Relaxed structures: Fm-3m Li2Se(110) on C2/m Ga2O3(100)

3 cells of Li2Se(110) on 4 of Ga2O3(100), with [001] along [001]; the film is strained by −2.5% and −3.7% in the plane and +1.4% along its normal. The learned potential PET-MAD placed the film on the substrate, for up to three pairs of terminations. DFT then relaxed up to 6 Å on each side of the interface, with the rest of the substrate held and the rest of the film rigid, and the same atoms of each slab alone.

The interface (64 Ga, 54 Li, 96 O and 27 Se atoms), relaxed in r2SCAN+rVV10:
241
Lattice="0 5.807 0 -12.1587 0 0 0 0 56" pbc="T T F"
O -10.641 1.219 7.425
O -7.601 1.219 7.425
O -4.562 1.219 7.425
O -1.522 1.219 7.425
O -10.639 4.522 7.444
O -7.599 4.522 7.444
O -4.56 4.522 7.444
O -1.52 4.522 7.444
Ga -9.121 5.777 7.702
Ga -6.081 5.777 7.702
Ga -3.042 5.777 7.702
Ga -0.002 5.777 7.702
Ga -10.639 2.866 8.303
Ga -7.6 2.866 8.303
Ga -4.56 2.866 8.303
Ga -1.52 2.866 8.303
O -9.12 2.854 9.365
O -6.08 2.854 9.365
O -3.04 2.854 9.365
O 0 2.854 9.365
O -9.119 5.8 9.593
O -6.079 5.8 9.593
O -3.04 5.8 9.593
O 0 5.8 9.593
Ga -10.639 5.769 10.608
Ga -7.599 5.769 10.608
Ga -4.559 5.769 10.608
Ga -1.52 5.769 10.608
Ga -9.121 2.958 11.314
Ga -6.081 2.958 11.314
Ga -3.042 2.958 11.314
Ga -0.002 2.958 11.314
O -10.641 4.153 11.448
O -7.601 4.153 11.448
O -4.561 4.153 11.448
O -1.522 4.153 11.448
O -10.64 1.573 11.518
O -7.6 1.573 11.518
O -4.561 1.573 11.518
O -1.521 1.573 11.518
O -9.119 2.749 13.337
O -6.079 2.749 13.337
O -3.04 2.749 13.337
O 0 2.749 13.337
O -9.119 0.141 13.425
O -6.079 0.141 13.425
O -3.04 0.141 13.425
O 0 0.141 13.425
Ga -10.639 1.353 13.505
Ga -7.599 1.353 13.505
Ga -4.559 1.353 13.505
Ga -1.52 1.353 13.505
Ga -9.119 4.341 14.313
Ga -6.079 4.341 14.313
Ga -3.04 4.341 14.313
Ga 0 4.341 14.313
O -10.639 1.485 15.435
O -7.599 1.485 15.435
O -4.559 1.485 15.435
O -1.52 1.485 15.435
O -10.639 4.299 15.352
O -7.599 4.299 15.352
O -4.559 4.299 15.352
O -1.52 4.299 15.352
Ga -9.119 1.442 16.474
Ga -6.079 1.442 16.474
Ga -3.04 1.442 16.474
Ga 0 1.442 16.474
Ga -10.639 4.431 17.282
Ga -7.599 4.431 17.282
Ga -4.559 4.431 17.282
Ga -1.52 4.431 17.282
O -9.119 3.035 17.45
O -6.079 3.035 17.45
O -3.04 3.035 17.45
O 0 3.035 17.45
O -9.119 5.643 17.362
O -6.079 5.643 17.362
O -3.04 5.643 17.362
O 0 5.643 17.362
O -10.639 4.206 19.279
O -7.599 4.206 19.279
O -4.559 4.206 19.279
O -1.52 4.206 19.279
O -10.639 1.599 19.366
O -7.599 1.599 19.366
O -4.559 1.599 19.366
O -1.52 1.599 19.366
Ga -9.119 2.811 19.446
Ga -6.079 2.811 19.446
Ga -3.04 2.811 19.446
Ga 0 2.811 19.446
Ga -10.639 5.799 20.254
Ga -7.599 5.799 20.254
Ga -4.559 5.799 20.254
Ga -1.52 5.799 20.254
O -9.119 5.756 21.293
O -6.079 5.756 21.293
O -3.04 5.756 21.293
O 0 5.756 21.293
O -9.119 2.943 21.377
O -6.079 2.943 21.377
O -3.04 2.943 21.377
O 0 2.943 21.377
Ga -10.639 2.9 22.416
Ga -7.599 2.9 22.416
Ga -4.559 2.9 22.416
Ga -1.52 2.9 22.416
Ga -9.119 0.081 23.223
Ga -6.079 0.081 23.223
Ga -3.04 0.081 23.223
Ga 0 0.081 23.223
O -10.639 1.293 23.303
O -7.599 1.293 23.303
O -4.559 1.293 23.303
O -1.52 1.293 23.303
O -10.639 4.492 23.391
O -7.599 4.492 23.391
O -4.559 4.492 23.391
O -1.52 4.492 23.391
O -9.119 3.066 25.24
O -9.119 5.645 25.184
O -6.03 5.664 25.211
O -0.05 5.664 25.211
O -6.026 3.052 25.278
O -0.053 3.052 25.278
Ga -10.664 4.242 25.341
Ga -7.573 4.242 25.341
O -3.04 5.686 25.279
O -3.04 3.046 25.398
Ga -4.543 4.277 25.418
Ga -1.537 4.277 25.418
Ga -9.119 1.45 26.082
Ga -6.01 1.453 26.167
Ga -0.07 1.453 26.166
Ga -3.04 1.45 26.33
O -10.658 1.436 27.082
O -7.58 1.436 27.084
O -10.687 4.385 27.223
O -7.551 4.385 27.224
O -4.579 1.428 27.353
O -1.5 1.428 27.353
O -4.56 4.38 27.391
O -1.52 4.38 27.391
Ga -9.119 4.365 28.166
Ga -12.12 4.365 28.366
Ga -6.118 4.365 28.367
Ga -3.039 4.362 28.437
O -9.119 0.155 29.046
Ga -10.562 1.454 28.963
Ga -7.677 1.454 28.965
O -9.119 2.754 29.016
Ga -4.634 1.453 29.332
Ga -1.445 1.453 29.332
O -11.999 2.778 29.343
O -6.239 2.778 29.344
O -11.997 0.133 29.363
O -6.241 0.133 29.364
O -3.039 2.783 29.441
O -3.039 0.123 29.462
Li -11.27 0.049 31.41
Li -6.965 0.049 31.41
Li -11.269 2.893 31.405
Li -6.965 2.894 31.405
Li -3.038 0.004 31.482
Li -3.038 2.939 31.468
Se -9.117 1.478 31.696
Se -4.967 1.474 31.83
Se -1.11 1.474 31.83
Se -11.159 4.378 33.607
Se -7.075 4.378 33.607
Li -9.117 0.032 33.677
Li -9.117 2.921 33.678
Se -3.038 4.378 33.683
Li -5.047 2.952 33.79
Li -1.029 2.952 33.79
Li -5.047 5.806 33.791
Li -1.029 5.806 33.791
Li -3.038 0.007 35.841
Se -9.117 1.476 35.84
Li -3.038 2.946 35.841
Li -11.131 2.955 35.808
Li -7.104 2.955 35.808
Li -11.13 5.804 35.808
Li -7.104 5.804 35.808
Se -5.071 1.476 35.863
Se -1.005 1.476 35.863
Li -9.117 0.046 37.971
Li -5.064 0.046 37.971
Li -1.012 0.046 37.971
Li -9.117 2.906 37.971
Li -5.065 2.906 37.971
Li -1.012 2.906 37.971
Se -11.144 4.38 37.971
Se -7.091 4.38 37.971
Se -3.038 4.38 37.971
Li -11.144 0.002 40.105
Li -7.091 0.002 40.105
Li -3.038 0.002 40.105
Se -9.117 1.476 40.104
Se -5.065 1.476 40.104
Se -1.012 1.476 40.104
Li -11.144 2.95 40.105
Li -7.091 2.95 40.105
Li -3.038 2.95 40.105
Li -9.117 0.046 42.238
Li -5.064 0.046 42.238
Li -1.012 0.046 42.238
Li -9.117 2.906 42.238
Li -5.065 2.906 42.238
Li -1.012 2.906 42.238
Se -11.144 4.38 42.238
Se -7.091 4.38 42.238
Se -3.038 4.38 42.238
Se -9.116 1.476 44.342
Se -5.063 1.476 44.342
Se -1.01 1.476 44.342
Li -11.141 0.004 44.36
Li -7.088 0.004 44.36
Li -3.035 0.004 44.36
Li -11.143 2.95 44.36
Li -7.09 2.95 44.36
Li -3.037 2.95 44.36
Li -9.117 0.073 46.482
Li -5.064 0.073 46.482
Li -1.011 0.073 46.482
Li -9.118 2.879 46.486
Li -5.065 2.879 46.486
Li -1.012 2.879 46.486
Se -11.142 4.38 46.516
Se -7.089 4.38 46.516
Se -3.036 4.38 46.516
Li -11.141 0.144 48.509
Li -7.088 0.144 48.509
Li -3.035 0.144 48.509
Li -11.142 2.806 48.504
Li -7.089 2.806 48.504
Li -3.036 2.806 48.504
Se -9.115 1.476 48.619
Se -5.062 1.476 48.619
Se -1.01 1.476 48.619

The strained slab of Fm-3m Li2Se(110) alone (54 Li and 27 Se atoms), relaxed in r2SCAN+rVV10:
81
Lattice="0 5.807 0 -12.1587 0 0 0 0 30.24" pbc="T T F"
Se -9.118 1.488 6.606
Se -5.062 1.486 6.609
Se -1.01 1.486 6.61
Li -11.143 0.155 6.723
Li -7.09 0.157 6.729
Li -3.037 0.153 6.723
Li -11.144 2.818 6.728
Li -7.091 2.819 6.727
Li -3.038 2.817 6.732
Li -9.12 0.081 8.74
Li -5.065 0.081 8.741
Li -1.014 0.08 8.741
Li -9.117 2.893 8.738
Li -5.066 2.894 8.741
Li -1.011 2.894 8.741
Se -11.144 4.391 8.712
Se -7.093 4.391 8.713
Se -3.04 4.39 8.714
Li -11.145 0.014 10.867
Li -7.093 0.014 10.867
Li -3.04 0.014 10.867
Se -9.12 1.487 10.881
Se -5.067 1.487 10.882
Se -1.014 1.486 10.882
Li -11.146 2.96 10.868
Li -7.094 2.96 10.868
Li -3.04 2.959 10.867
Li -9.121 0.057 12.986
Li -5.068 0.057 12.986
Li -1.015 0.057 12.986
Li -9.121 2.916 12.986
Li -5.068 2.916 12.986
Li -1.015 2.916 12.986
Se -11.147 4.39 12.986
Se -7.095 4.39 12.986
Se -3.042 4.39 12.986
Li -11.148 0.012 15.12
Li -7.095 0.012 15.12
Li -3.042 0.012 15.12
Se -9.121 1.486 15.119
Se -5.068 1.486 15.119
Se -1.015 1.486 15.119
Li -11.147 2.96 15.12
Li -7.094 2.96 15.12
Li -3.041 2.96 15.12
Li -9.121 0.057 17.254
Li -5.068 0.057 17.254
Li -1.015 0.057 17.254
Li -9.121 2.916 17.253
Li -5.068 2.916 17.253
Li -1.015 2.916 17.253
Se -11.147 4.39 17.253
Se -7.095 4.39 17.253
Se -3.042 4.39 17.253
Li -11.144 0.015 19.375
Li -7.091 0.015 19.375
Li -3.038 0.015 19.375
Se -9.12 1.486 19.357
Se -5.067 1.486 19.357
Se -1.014 1.486 19.357
Li -11.147 2.96 19.375
Li -7.094 2.96 19.375
Li -3.041 2.96 19.375
Li -9.12 0.084 21.497
Li -5.068 0.084 21.497
Li -1.015 0.084 21.497
Li -9.121 2.889 21.501
Li -5.068 2.889 21.501
Li -1.015 2.889 21.501
Se -11.146 4.39 21.531
Se -7.093 4.39 21.531
Se -3.04 4.39 21.531
Li -11.144 0.155 23.524
Li -7.091 0.155 23.524
Li -3.038 0.155 23.524
Li -11.146 2.817 23.519
Li -7.093 2.817 23.519
Li -3.04 2.817 23.519
Se -9.119 1.486 23.634
Se -5.066 1.486 23.634
Se -1.013 1.486 23.634
